Relaxed structures from a DFT study of the reaction Si-C + H2 → Si-H + H-C of one molecule with one Si-C bond in hydrogenated amorphous silicon carbide (SiC:H) with 42% H (modelled as Si40C44H60)

They can include metastable forms, forms that only their symmetry keeps from distorting, and reference structures, such as a clean host or a free molecule. Many lattices were held, and may come from another functional. Learned potentials proposed many of the starting structures, and made any amorphous part.

A cell of the film with the gas or its products, at a minimum along the reaction's path (44 C, 62 H and 40 Si atoms), relaxed in r2SCAN+rVV10:
146
Lattice="10.943 0.0954 0.0464 0.0958 11.2304 -0.11 0.0471 -0.1086 11.5707" pbc="T T T"
Si 7.772 0.978 0.048
C 7.896 3.902 0.04
H 0.766 7.219 -0.015
H 7.191 7.848 -0.022
Si 9.605 3.005 0.112
C 6.902 6.798 0.112
H 3.103 1.024 0.194
Si 4.053 4.314 0.314
H 7.771 10.762 0.279
H 5.599 10.897 0.258
H 10.077 9.423 0.392
C 10.833 10.188 0.597
Si 1.595 9.383 0.697
Si 3.109 6.8 0.784
C 1.423 7.54 0.795
H 2.808 3.796 0.961
H 10.625 5.813 0.967
C 4.476 8.038 1.096
C 9.614 5.9 1.382
H 10.551 10.73 1.509
C 6.93 1.797 1.591
C 5.35 4.829 1.601
Si 5.823 6.773 1.606
H 5.944 1.315 1.667
Si 6.91 3.72 1.652
H 0.946 7.25 1.735
H 9.536 6.913 1.778
H 0.306 2.871 1.902
C 10.15 2.995 1.912
H 3.064 5.869 1.946
H 2.833 11.113 1.919
C 2.483 10.101 2.162
H 7.467 1.439 2.484
H 9.79 2.125 2.475
H 4.865 4.557 2.545
Si 3.895 8.976 2.605
Si 9.521 4.586 2.713
H 10.055 8.644 2.652
H 7.648 7.703 2.895
H 1.822 10.196 3.032
C 6.659 7.327 3.209
C 7.74 4.336 3.251
H 4.609 1.164 3.434
H 3.269 7.834 3.368
C 10.329 8.322 3.66
H 0.475 8.35 3.709
H 10.12 7.259 3.776
H 9.364 0.343 3.924
H 7.768 3.471 3.937
H 10.414 4.939 3.858
H 4.455 5.676 3.882
C 4.982 9.749 3.87
H 0.186 11.016 4.048
H 2.09 1.325 4.182
H 5.291 2.846 4.164
Si 6.892 5.792 4.183
H 7.53 0.498 4.444
Si 5.097 0.273 4.511
Si 6.217 8.593 4.607
C 10.136 11.143 4.561
C 5.077 5.455 4.761
H 2.567 3.664 5.011
Si 9.597 9.408 4.973
H 9.057 6.046 5.064
C 6.782 0.707 5.215
H 2.479 9.085 5.248
Si 4.914 3.695 5.31
H 6.835 1.777 5.422
H 2.828 6.735 5.418
Si 3.889 9.541 5.427
C 8.088 6.262 5.539
C 7.759 9.267 5.46
Si 2.499 1.388 5.617
H 0.88 5.656 5.78
C 3.861 0.156 5.941
H 9.887 2.357 5.876
C 3.111 3.195 5.861
H 8.842 3.856 6.025
Si 4.178 6.525 6.022
Si 10.182 0.948 6.222
H 0.221 4.081 6.225
C 5.017 8.183 6.168
H 1.336 10.848 6.22
Si 8.348 7.843 6.538
Si 7.415 10.81 6.534
C 1.072 0.675 6.628
C 6.22 3.774 6.649
Si 7.85 4.778 6.614
C 0.774 4.948 6.61
C 10.095 8.67 6.643
H 10.999 8.054 6.652
H 6.573 2.787 6.981
Si 2.425 4.328 7.258
H 0.154 5.406 7.388
C 8.967 0.234 7.541
H 9.042 3.163 7.518
Si 4.562 0.391 7.625
H 5.381 1.615 7.563
C 3.825 5.563 7.609
C 6.008 10.377 7.832
Si 5.752 8.476 7.905
H 1.381 7.082 7.963
H 2.804 9.404 8.034
Si 5.152 4.3 8.091
Si 9.953 9.914 8.094
C 7.485 7.723 8.198
Si 1.409 0.601 8.447
C 9.324 3.015 8.55
H 10.404 3.159 8.598
Si 7.824 5.875 8.66
C 3.263 0.833 8.964
C 2.191 3.667 9.012
C 1.698 7.273 8.993
Si 8.761 1.374 9.12
H 0.627 1.666 9.078
C 0.52 10.36 9.058
H 1.284 3.107 9.206
H 8.876 3.783 9.17
Si 3.427 6.543 9.172
Si 1.891 9.111 9.207
Si 3.778 2.695 9.289
C 6.359 4.874 9.382
C 4.867 7.741 9.433
Si 8.223 9.069 9.402
Si 6.57 10.83 9.543
H 2.118 4.56 9.643
H 10.066 5.255 9.67
H 0.974 6.788 9.651
C 7.069 1.371 9.906
C 9.255 5.957 9.873
H 9.68 6.964 9.857
Si 6.587 3.215 10.363
Si 5.629 6.26 10.396
Si 3.484 -0.006 10.656
H 8.688 8.537 10.703
C 2.732 9.56 10.772
C 5.288 10.487 10.837
Si 10.933 0.055 10.902
C 9.519 1.211 10.88
C 4.81 2.857 10.874
C 3.839 5.754 10.878
H 10.665 3.737 10.991
Si 4.47 8.817 10.961
H 1.2 0.776 11.166
H 4.797 1.951 11.487
Si 8.455 5.588 11.53

A cell of the film after the reaction (44 C, 62 H and 40 Si atoms), relaxed in r2SCAN+rVV10:
146
Lattice="10.943 0.0954 0.0464 0.0958 11.2304 -0.11 0.0471 -0.1086 11.5707" pbc="T T T"
Si 7.773 0.989 0.037
H 0.767 7.226 -0.002
H 7.197 7.849 -0.004
C 7.899 3.901 0.054
C 6.904 6.799 0.13
H 3.099 1.034 0.192
Si 9.601 2.997 0.162
Si 4.052 4.317 0.322
H 7.767 10.771 0.258
H 5.595 10.921 0.252
H 10.082 9.438 0.401
C 10.839 10.202 0.604
Si 1.599 9.393 0.704
Si 3.111 6.809 0.795
C 1.425 7.551 0.807
H 2.807 3.8 0.97
H 10.623 5.824 1.007
C 4.482 8.047 1.104
C 9.608 5.889 1.412
H 10.557 10.746 1.515
C 6.922 1.793 1.586
C 5.349 4.83 1.612
Si 5.826 6.773 1.622
H 5.935 1.313 1.656
Si 6.905 3.717 1.664
H 0.95 7.264 1.748
H 9.511 6.894 1.823
H 2.841 11.121 1.926
H 0.276 2.811 1.961
C 10.122 2.96 1.965
H 3.066 5.88 1.958
C 2.49 10.11 2.169
H 7.457 1.425 2.476
H 9.735 2.107 2.536
H 4.861 4.558 2.554
Si 3.899 8.981 2.611
Si 9.514 4.57 2.741
H 10.085 8.607 2.67
H 7.652 7.695 2.915
H 1.829 10.206 3.039
C 6.664 7.316 3.23
C 7.732 4.323 3.272
H 4.618 1.16 3.429
H 3.268 7.84 3.372
H 0.493 8.326 3.744
C 10.349 8.289 3.682
H 10.147 7.224 3.798
H 9.364 0.298 3.905
H 10.408 4.923 3.884
H 4.465 5.675 3.898
C 4.989 9.747 3.878
H 7.756 3.455 3.955
H 0.189 10.981 4.033
H 2.099 1.34 4.176
H 5.287 2.84 4.186
Si 6.897 5.78 4.208
H 7.538 0.501 4.444
Si 5.102 0.273 4.511
C 10.138 11.11 4.546
Si 6.218 8.589 4.619
C 5.081 5.452 4.781
H 2.567 3.671 5.022
Si 9.602 9.383 4.979
H 9.073 6.013 5.089
C 6.787 0.703 5.215
Si 4.91 3.693 5.33
H 2.482 9.087 5.252
H 6.84 1.771 5.433
H 2.835 6.739 5.422
Si 3.891 9.544 5.432
C 7.764 9.252 5.469
Si 2.499 1.393 5.615
C 8.105 6.229 5.565
H 9.882 2.332 5.795
H 0.914 5.742 5.83
C 3.862 0.162 5.939
C 3.106 3.199 5.874
Si 4.179 6.528 6.035
H 0.251 4.141 6.138
Si 10.181 0.936 6.191
H 8.852 3.783 6.204
C 5.017 8.186 6.178
H 1.339 10.844 6.203
Si 7.418 10.807 6.533
C 1.068 0.669 6.612
C 0.784 4.979 6.605
Si 8.354 7.829 6.553
C 6.212 3.768 6.672
Si 7.849 4.755 6.658
H 11.005 8.059 6.68
C 10.096 8.668 6.659
H 6.559 2.778 7
Si 2.422 4.337 7.269
H 0.135 5.381 7.392
C 8.968 0.252 7.529
Si 4.558 0.398 7.625
H 5.373 1.623 7.568
H 9.974 3.065 7.614
C 3.823 5.571 7.622
C 6.007 10.385 7.831
Si 5.751 8.483 7.914
H 1.376 7.082 7.979
H 2.803 9.408 8.039
Si 5.145 4.306 8.109
Si 9.949 9.929 8.096
C 7.483 7.731 8.21
Si 1.398 0.608 8.434
C 9.498 3.039 8.588
H 8.707 3.789 8.569
Si 7.809 5.89 8.687
C 3.252 0.842 8.961
H 0.597 1.68 9.033
C 2.182 3.672 9.021
C 1.696 7.279 9.007
Si 8.792 1.413 9.104
C 0.517 10.368 9.059
H 1.272 3.108 9.187
Si 3.425 6.55 9.185
Si 1.89 9.118 9.213
Si 3.769 2.701 9.297
H 10.229 3.375 9.317
C 6.35 4.882 9.401
C 4.867 7.748 9.444
Si 8.221 9.084 9.406
Si 6.576 10.849 9.536
H 2.097 4.561 9.655
H 10.039 5.242 9.675
H 0.974 6.798 9.669
C 7.089 1.397 9.886
C 9.245 5.957 9.893
H 9.685 6.958 9.873
Si 6.591 3.223 10.371
Si 5.626 6.268 10.414
Si 3.478 0.005 10.653
H 8.688 8.552 10.706
C 2.734 9.569 10.778
C 5.289 10.508 10.83
Si 10.935 0.065 10.904
C 9.524 1.224 10.884
C 4.81 2.859 10.88
C 3.837 5.76 10.891
Si 4.474 8.831 10.967
H 10.695 3.751 11.121
H 1.203 0.79 11.155
H 4.795 1.955 11.496
Si 8.457 5.586 11.549

A cell of the film with the gas or its products, at a minimum along the reaction's path (44 C, 62 H and 40 Si atoms), relaxed in r2SCAN+rVV10:
146
Lattice="10.943 0.0954 0.0464 0.0958 11.2304 -0.11 0.0471 -0.1086 11.5707" pbc="T T T"
H 4.732 2.122 0.023
Si 9.616 3.154 0.039
Si 8.39 5.791 0.049
H 0.734 7.376 0.039
C 7.888 3.997 0.055
H 7.145 7.927 0.122
H 7.922 10.915 0.127
H 3.082 1.094 0.204
C 6.874 6.868 0.233
H 5.625 11.01 0.274
Si 4.015 4.371 0.386
H 10.074 9.746 0.46
C 10.873 10.482 0.608
Si 1.594 9.549 0.739
Si 3.057 6.894 0.857
C 1.385 7.703 0.854
H 2.774 3.855 1.041
H 10.611 5.959 1.056
C 4.477 8.078 1.178
C 7 1.841 1.521
C 9.6 5.948 1.475
H 10.642 11.059 1.514
H 6.046 1.302 1.615
Si 6.917 3.76 1.662
C 5.33 4.85 1.673
Si 5.818 6.772 1.742
H 0.343 2.898 1.805
C 10.187 3.013 1.823
H 0.901 7.414 1.788
H 9.455 6.92 1.947
H 2.979 5.953 2.011
H 2.917 11.203 1.991
C 2.521 10.204 2.217
H 9.837 2.11 2.339
H 7.593 1.471 2.373
H 4.864 4.542 2.617
Si 9.554 4.552 2.718
Si 3.87 9 2.664
H 10.183 8.55 2.763
H 7.67 7.659 3.026
H 1.861 10.32 3.086
C 7.777 4.299 3.26
H 4.686 1.101 3.414
C 6.716 7.23 3.38
H 3.161 7.883 3.389
H 7.78 3.376 3.848
C 10.418 8.225 3.78
H 9.326 0.231 3.919
H 10.47 4.829 3.865
H 10.216 7.159 3.885
H 0.558 8.268 3.875
C 5.006 9.677 3.928
H 4.616 5.597 4.009
H 0.161 10.899 3.953
H 2.163 1.398 4.176
H 5.336 2.77 4.344
Si 7.021 5.676 4.36
Si 5.126 0.207 4.514
H 7.569 0.585 4.481
C 10.143 11.052 4.525
Si 6.234 8.53 4.697
C 5.193 5.387 4.92
Si 9.626 9.331 5.037
H 2.638 3.664 5.105
C 6.78 0.629 5.237
H 9.251 5.81 5.264
H 2.502 9.046 5.32
H 8.8 2.825 5.386
H 2.923 6.68 5.401
H 8.068 2.814 5.514
Si 4.97 3.642 5.481
C 7.799 9.156 5.526
Si 3.911 9.51 5.484
Si 2.539 1.363 5.62
H 6.713 1.664 5.565
H 10.315 2.296 5.772
C 8.289 5.973 5.773
C 3.893 0.135 5.939
H 1.002 5.792 5.872
C 3.132 3.174 5.973
H 0.283 4.206 6.118
Si 4.228 6.498 6.1
Si 10.302 0.864 6.152
H 1.476 10.69 6.192
C 5.033 8.169 6.251
Si 7.443 10.763 6.541
C 1.156 0.507 6.568
C 0.818 5.018 6.625
Si 8.427 7.745 6.654
H 0.123 8.039 6.74
C 10.124 8.689 6.745
C 6.248 3.702 6.854
Si 7.918 4.602 7.094
H 6.486 2.703 7.232
Si 2.417 4.337 7.34
H 9.943 3.109 7.399
H 0.153 5.426 7.394
C 8.991 0.321 7.475
Si 4.558 0.415 7.63
H 5.327 1.651 7.552
C 3.807 5.586 7.692
C 6.013 10.415 7.852
C 9.078 3.336 8.033
H 1.37 7.138 8.028
Si 5.754 8.519 7.976
H 2.813 9.448 8.088
Si 9.947 10.011 8.133
Si 5.122 4.339 8.216
C 7.481 7.802 8.287
Si 1.421 0.623 8.384
H 0.563 1.768 8.756
H 9.523 3.938 8.832
Si 7.728 6.01 8.836
Si 8.69 1.657 8.882
C 3.254 0.877 8.971
C 2.154 3.7 9.102
C 1.686 7.337 9.056
C 0.528 10.44 9.072
Si 3.41 6.598 9.245
H 1.228 3.17 9.296
Si 1.89 9.178 9.259
Si 3.746 2.727 9.367
C 6.277 4.965 9.521
C 4.852 7.801 9.511
Si 8.213 9.184 9.45
Si 6.573 10.926 9.546
H 2.114 4.602 9.723
H 10.013 5.387 9.747
H 0.96 6.857 9.716
C 7.046 1.508 9.813
C 9.21 6.087 9.981
H 9.636 7.093 9.956
Si 6.546 3.307 10.415
Si 5.576 6.338 10.526
C 9.546 1.453 10.645
Si 3.486 0.064 10.673
Si 10.949 0.267 10.821
H 8.669 8.683 10.771
C 2.742 9.641 10.818
C 5.303 10.576 10.865
H 1.221 1.01 11.011
C 4.78 2.902 10.957
H 10.651 3.963 10.988
C 3.784 5.824 10.968
Si 4.479 8.894 11.029
Si 7.886 1.026 11.477

A cell of the film with the gas or its products, at a minimum along the reaction's path (44 C, 62 H and 40 Si atoms), relaxed in r2SCAN+rVV10:
146
Lattice="10.943 0.0954 0.0464 0.0958 11.2304 -0.11 0.0471 -0.1086 11.5707" pbc="T T T"
Si 7.793 1.004 0.03
H 4.743 2.065 0.005
H 0.781 7.26 0.028
H 7.176 7.854 0.046
Si 9.608 3.039 0.08
C 7.891 3.917 0.066
H 3.088 1.016 0.238
C 6.902 6.798 0.171
H 7.831 10.785 0.259
H 5.601 10.914 0.288
Si 4.047 4.318 0.383
H 10.078 9.533 0.443
C 10.853 10.285 0.627
Si 1.599 9.424 0.739
Si 3.111 6.817 0.839
C 1.427 7.579 0.849
H 2.802 3.815 1.039
H 10.637 5.873 0.968
C 4.5 8.03 1.154
C 9.626 5.919 1.386
H 10.592 10.837 1.54
C 6.98 1.792 1.609
H 6.003 1.294 1.708
Si 6.943 3.716 1.699
C 5.362 4.81 1.67
Si 5.84 6.739 1.688
H 0.366 2.884 1.814
H 9.521 6.92 1.813
H 0.945 7.276 1.78
C 10.21 3.002 1.858
H 2.926 11.126 1.907
H 3.055 5.882 1.997
C 2.528 10.141 2.184
H 9.871 2.124 2.423
H 7.548 1.431 2.48
H 4.878 4.532 2.615
Si 3.9 8.972 2.645
Si 9.592 4.577 2.698
H 10.119 8.712 2.656
H 7.645 7.679 2.96
H 1.889 10.306 3.058
C 7.829 4.296 3.287
C 6.692 7.248 3.319
H 3.232 7.843 3.393
H 4.593 1.127 3.471
C 10.491 8.478 3.657
H 0.584 8.746 3.653
H 10.52 4.926 3.814
H 10.547 7.396 3.781
H 7.885 3.41 3.942
C 4.995 9.713 3.92
H 9.29 0.426 3.962
H 4.699 5.602 4.006
H 0.132 11.132 4.013
H 2.109 1.333 4.204
H 5.324 2.797 4.25
Si 7.059 5.718 4.32
H 7.5 0.438 4.455
H 8.977 6.894 4.545
Si 5.087 0.243 4.553
C 10.099 11.226 4.561
Si 6.231 8.56 4.663
C 5.257 5.378 4.928
Si 9.631 9.47 4.985
H 2.618 3.653 5.056
C 6.773 0.682 5.234
H 2.485 9.029 5.292
H 6.856 1.752 5.422
Si 4.975 3.618 5.426
C 8.475 6.42 5.401
H 2.942 6.616 5.376
C 7.785 9.263 5.485
Si 3.89 9.5 5.468
Si 2.5 1.371 5.645
H 9.192 5.673 5.728
H 0.934 5.692 5.825
C 3.132 3.172 5.917
H 8.695 3.885 5.881
C 3.846 0.121 5.979
H 9.941 2.411 5.957
Si 4.251 6.467 6.081
Si 10.181 0.982 6.243
H 0.244 4.113 6.192
C 5.028 8.154 6.213
H 1.326 10.82 6.216
C 1.066 0.643 6.631
C 0.795 4.957 6.627
Si 8.45 7.882 6.573
H 0.116 8.065 6.642
Si 7.408 10.803 6.556
C 10.148 8.767 6.672
C 6.167 3.506 6.843
Si 7.931 4.079 7.126
H 6.23 2.459 7.156
Si 2.423 4.31 7.305
H 0.162 5.401 7.404
C 8.949 0.267 7.549
Si 4.504 0.334 7.684
H 5.294 1.553 7.703
C 3.826 5.537 7.666
Si 5.767 8.462 7.935
C 5.994 10.358 7.866
H 9.987 3.243 8.015
H 1.39 7.076 8
H 2.798 9.408 8.07
Si 9.949 9.97 8.128
Si 5.108 4.248 8.188
C 7.508 7.723 8.19
C 8.96 3.143 8.397
Si 1.371 0.611 8.456
Si 7.797 5.883 8.619
C 3.207 0.82 9.015
H 0.525 1.705 8.974
C 1.703 7.275 9.03
Si 8.675 1.449 9.051
C 2.149 3.663 9.066
C 0.514 10.379 9.091
H 1.211 3.149 9.246
Si 3.433 6.538 9.22
Si 1.883 9.118 9.243
H 8.96 3.748 9.306
Si 3.726 2.674 9.368
C 6.338 4.878 9.421
Si 8.227 9.075 9.423
C 4.882 7.736 9.475
Si 6.554 10.825 9.575
H 2.103 4.568 9.682
H 10.037 5.256 9.654
H 0.979 6.788 9.688
H 9.661 6.96 9.83
C 7.027 1.374 9.925
C 9.224 5.957 9.854
Si 6.561 3.22 10.41
Si 5.631 6.262 10.45
Si 3.465 -0.013 10.698
H 8.704 8.535 10.718
C 9.512 1.278 10.796
C 2.732 9.551 10.809
Si 10.932 0.123 10.895
C 4.784 2.85 10.944
H 10.637 3.798 10.948
C 3.839 5.757 10.937
C 5.279 10.49 10.876
Si 4.478 8.813 11.008
H 1.196 0.861 11.132
Si 8.454 5.602 11.536

A cell of the film after the reaction (44 C, 62 H and 40 Si atoms), relaxed in r2SCAN+rVV10:
146
Lattice="10.943 0.0954 0.0464 0.0958 11.2304 -0.11 0.0471 -0.1086 11.5707" pbc="T T T"
Si 7.793 1.004 0.03
H 4.743 2.065 0.008
H 0.783 7.258 0.029
H 7.179 7.853 0.047
Si 9.609 3.038 0.08
C 7.891 3.915 0.066
H 3.087 1.015 0.239
C 6.904 6.797 0.172
H 7.831 10.785 0.258
H 5.601 10.916 0.289
Si 4.048 4.318 0.384
H 10.081 9.531 0.441
C 10.853 10.285 0.627
Si 1.6 9.424 0.739
Si 3.112 6.817 0.841
C 1.428 7.579 0.851
H 2.802 3.816 1.041
H 10.64 5.87 0.965
C 4.502 8.03 1.155
C 9.629 5.915 1.384
H 10.591 10.833 1.541
C 6.982 1.791 1.611
H 6.008 1.291 1.717
Si 6.944 3.716 1.7
C 5.363 4.81 1.672
Si 5.842 6.738 1.69
H 0.369 2.886 1.809
H 9.525 6.916 1.812
H 0.946 7.275 1.782
C 10.213 3 1.857
H 2.927 11.126 1.909
H 3.056 5.882 1.999
C 2.529 10.14 2.184
H 9.878 2.121 2.422
H 7.557 1.434 2.479
H 4.879 4.533 2.617
Si 3.901 8.971 2.646
Si 9.596 4.575 2.697
H 10.057 8.7 2.652
H 7.647 7.68 2.963
H 1.891 10.305 3.06
C 7.833 4.295 3.288
C 6.694 7.248 3.321
H 3.232 7.842 3.392
H 4.592 1.125 3.472
C 10.469 8.487 3.642
H 0.554 8.776 3.594
H 10.524 4.925 3.812
H 10.55 7.408 3.778
H 7.889 3.408 3.943
C 4.995 9.711 3.921
H 9.286 0.435 3.962
H 4.708 5.6 4.009
H 0.128 11.138 4.012
H 2.109 1.333 4.205
H 5.324 2.796 4.251
Si 7.065 5.718 4.323
H 7.5 0.45 4.458
H 8.998 6.879 4.549
Si 5.086 0.241 4.554
C 10.095 11.233 4.56
Si 6.231 8.559 4.664
C 5.263 5.376 4.932
Si 9.627 9.476 4.982
H 2.617 3.653 5.057
C 6.769 0.684 5.236
H 2.484 9.024 5.291
H 6.844 1.753 5.431
Si 4.976 3.616 5.429
C 8.48 6.42 5.403
H 2.946 6.61 5.373
C 7.784 9.266 5.485
Si 3.889 9.497 5.469
Si 2.5 1.37 5.646
H 9.19 5.672 5.745
H 0.934 5.697 5.83
C 3.132 3.171 5.918
H 8.687 3.88 5.878
C 3.844 0.118 5.979
H 9.948 2.414 5.958
Si 4.253 6.465 6.082
Si 10.181 0.985 6.243
H 0.245 4.116 6.188
C 5.028 8.153 6.214
H 1.325 10.819 6.216
C 1.065 0.642 6.631
C 0.795 4.959 6.628
Si 8.452 7.885 6.571
H 0.117 8.071 6.637
Si 7.406 10.804 6.556
C 10.149 8.772 6.668
C 6.167 3.503 6.848
Si 7.929 4.078 7.126
H 6.232 2.457 7.164
Si 2.423 4.309 7.306
H 0.161 5.397 7.407
C 8.948 0.27 7.548
Si 4.501 0.333 7.684
H 5.288 1.553 7.699
C 3.826 5.536 7.667
Si 5.768 8.461 7.936
C 5.994 10.358 7.866
H 9.987 3.231 7.999
H 1.392 7.075 8
H 2.798 9.409 8.071
Si 9.949 9.973 8.125
Si 5.107 4.247 8.191
C 7.509 7.724 8.188
C 8.965 3.142 8.394
Si 1.37 0.611 8.456
Si 7.796 5.883 8.619
C 3.206 0.819 9.016
H 0.524 1.704 8.973
C 1.704 7.275 9.03
Si 8.675 1.45 9.052
C 2.147 3.663 9.068
C 0.514 10.378 9.092
H 1.209 3.15 9.249
Si 3.434 6.537 9.222
Si 1.883 9.118 9.243
H 8.982 3.755 9.297
Si 3.725 2.674 9.37
C 6.339 4.877 9.422
Si 8.228 9.076 9.421
C 4.884 7.735 9.476
Si 6.554 10.825 9.576
H 2.103 4.569 9.683
H 10.039 5.258 9.653
H 0.979 6.787 9.687
H 9.66 6.961 9.831
C 7.026 1.374 9.925
C 9.224 5.958 9.853
Si 6.561 3.219 10.412
Si 5.632 6.261 10.452
Si 3.464 -0.014 10.699
H 8.705 8.536 10.716
C 9.512 1.277 10.796
C 2.732 9.55 10.81
Si 10.932 0.122 10.895
C 4.784 2.849 10.946
H 10.637 3.797 10.947
C 3.84 5.758 10.938
C 5.279 10.49 10.877
Si 4.479 8.813 11.008
H 1.195 0.861 11.131
Si 8.456 5.601 11.536

A cell of the film with the gas or its products, at a minimum along the reaction's path (44 C, 62 H and 40 Si atoms), relaxed in r2SCAN+rVV10:
146
Lattice="11.5108 0.0147 0.3365 0.017 11.3964 0.351 0.337 0.3487 11.2962" pbc="T T T"
C 2.91 0.776 0.285
H 0.657 6.491 0.282
H 7.434 1.292 0.379
Si 1.147 1.466 0.44
H 10.249 3.822 0.444
H 6.654 8.121 0.538
C 4.213 3.724 0.587
H 8.865 6.282 0.623
H 3.28 4.288 0.698
C 8.038 0.52 0.905
C 11.176 0.336 1.002
Si 10.35 8.122 0.973
H 5.352 10.08 1.089
Si 9.627 1.488 1.234
C 9.413 6.631 1.509
H 4.63 3.54 1.582
H 7.01 5.074 1.577
H 10.169 5.85 1.701
Si 1.694 8.916 1.713
C 1.093 2.522 2
H 1.83 3.338 2.029
H 8.546 9.408 2.012
H 0.108 2.985 2.137
C 5.278 10.445 2.121
H 1.797 5.71 2.208
Si 6.768 0.088 2.268
H 4.61 6.612 2.306
H 6.924 8.42 2.338
Si 3.614 11.405 2.253
H 8.207 4.106 2.42
C 11.251 8.934 2.451
H 6.236 1.457 2.567
H 9.666 2.007 2.632
C 7.461 4.898 2.565
Si 2.254 7.028 2.729
H 8.758 9.676 2.669
C 2.783 9.856 2.929
Si 11.094 10.719 2.88
Si 8.34 6.523 2.987
H 3.837 2.243 3.068
C 4.106 7.13 3.14
H 6.672 4.505 3.205
Si 4.428 9.065 3.214
C 3.407 1.255 3.271
C 7.084 7.872 3.267
H 6.196 7.253 3.366
H 9.753 10.995 3.424
Si 1.562 1.477 3.551
H 11.424 4.946 3.851
C 0.699 11.184 4.038
H 3.901 0.869 4.17
C 1.225 7.74 4.211
Si 10.878 8.111 4.228
H 1.898 5.104 4.307
C 7.371 10.844 4.296
H 4.093 4.733 4.379
C 9.418 6.637 4.5
Si 1.837 9.697 4.505
H 8.413 11.117 4.458
H 0.665 3.421 4.627
Si 4.481 6.133 4.743
Si 6.903 9.074 4.718
H 8.576 3.714 4.788
H 6.438 4.735 5.018
Si 10.49 5.238 4.979
C 5.066 9.231 4.96
H 6.789 11.452 5.008
H 9.826 0.459 5.075
C 1.286 2.627 5.055
H 10.035 2.761 5.051
H 2.268 3.104 5.194
Si 1.601 6.225 5.225
C 9.515 3.675 5.355
C 6.26 5.732 5.437
H 4.768 8.274 5.423
H 4.555 0.337 5.807
C 10.6 9.186 5.784
Si 11.045 11.061 5.764
Si 7.991 6.545 5.852
C 3.193 6.598 6.109
C 7.58 8.287 6.303
C 11.508 5.933 6.44
C 2.543 9.816 6.405
Si 4.422 10.262 6.361
H 5.952 5.497 6.47
H 8.297 11.484 6.506
Si 0.647 2.15 6.774
H 3.394 5.862 6.904
Si 9.082 9.158 6.901
Si 11.411 7.803 7.002
Si 2.339 8.051 7.033
C 11.588 0.368 7.059
Si 9.215 3.773 7.186
C 8.459 5.518 7.433
C 8.5 10.915 7.417
Si 0.299 4.934 7.649
H 5.399 7.149 7.565
H 8.188 2.804 7.672
H 1.754 4.641 7.785
H 7.455 5.218 7.788
Si 6.4 8.223 7.759
H 3.838 0.41 7.922
H 6.396 1.064 7.908
C 5.525 9.863 7.87
Si 1.569 10.795 7.856
C 10.862 3.352 8.017
C 10.021 8.092 8.237
H 4.533 3.066 8.43
Si 6.909 11.061 8.409
Si 10.016 11.419 8.402
C 2.893 0.318 8.474
Si 2.236 2.078 8.575
Si 8.9 6.731 8.803
C 2.743 7.797 8.838
H 4.893 9.846 8.768
H 2.59 6.723 9.025
H 3.809 7.984 9.01
C 3.701 3.113 9.146
H 11.505 5.784 9.171
H 3.418 4.169 9.253
C 7.349 7.666 9.311
Si 10.45 9.455 9.431
C 0.685 10.071 9.405
C 9.985 0.909 9.66
Si 10.744 2.623 9.769
H 6.667 6.955 9.807
C 0.976 2.043 9.921
H 9.383 5.98 9.995
Si 1.713 8.708 10.105
C 7.279 10.696 10.185
H 11.487 7.017 10.501
H 4.836 10.957 10.45
Si 7.743 8.94 10.638
Si 3.395 11.183 10.601
H 5.689 1.927 10.673
H 6.43 11.071 10.757
Si 11.644 11.715 10.766
Si 4.327 2.521 10.852
C 0.515 7.583 10.926
Si 8.831 11.272 11.025
C 9.539 9.444 11.087
H 8.965 3.688 11.212
C 10 3.339 11.329
H 5.257 4.717 11.343
C 2.795 9.556 11.32
H 3.722 8.972 11.479
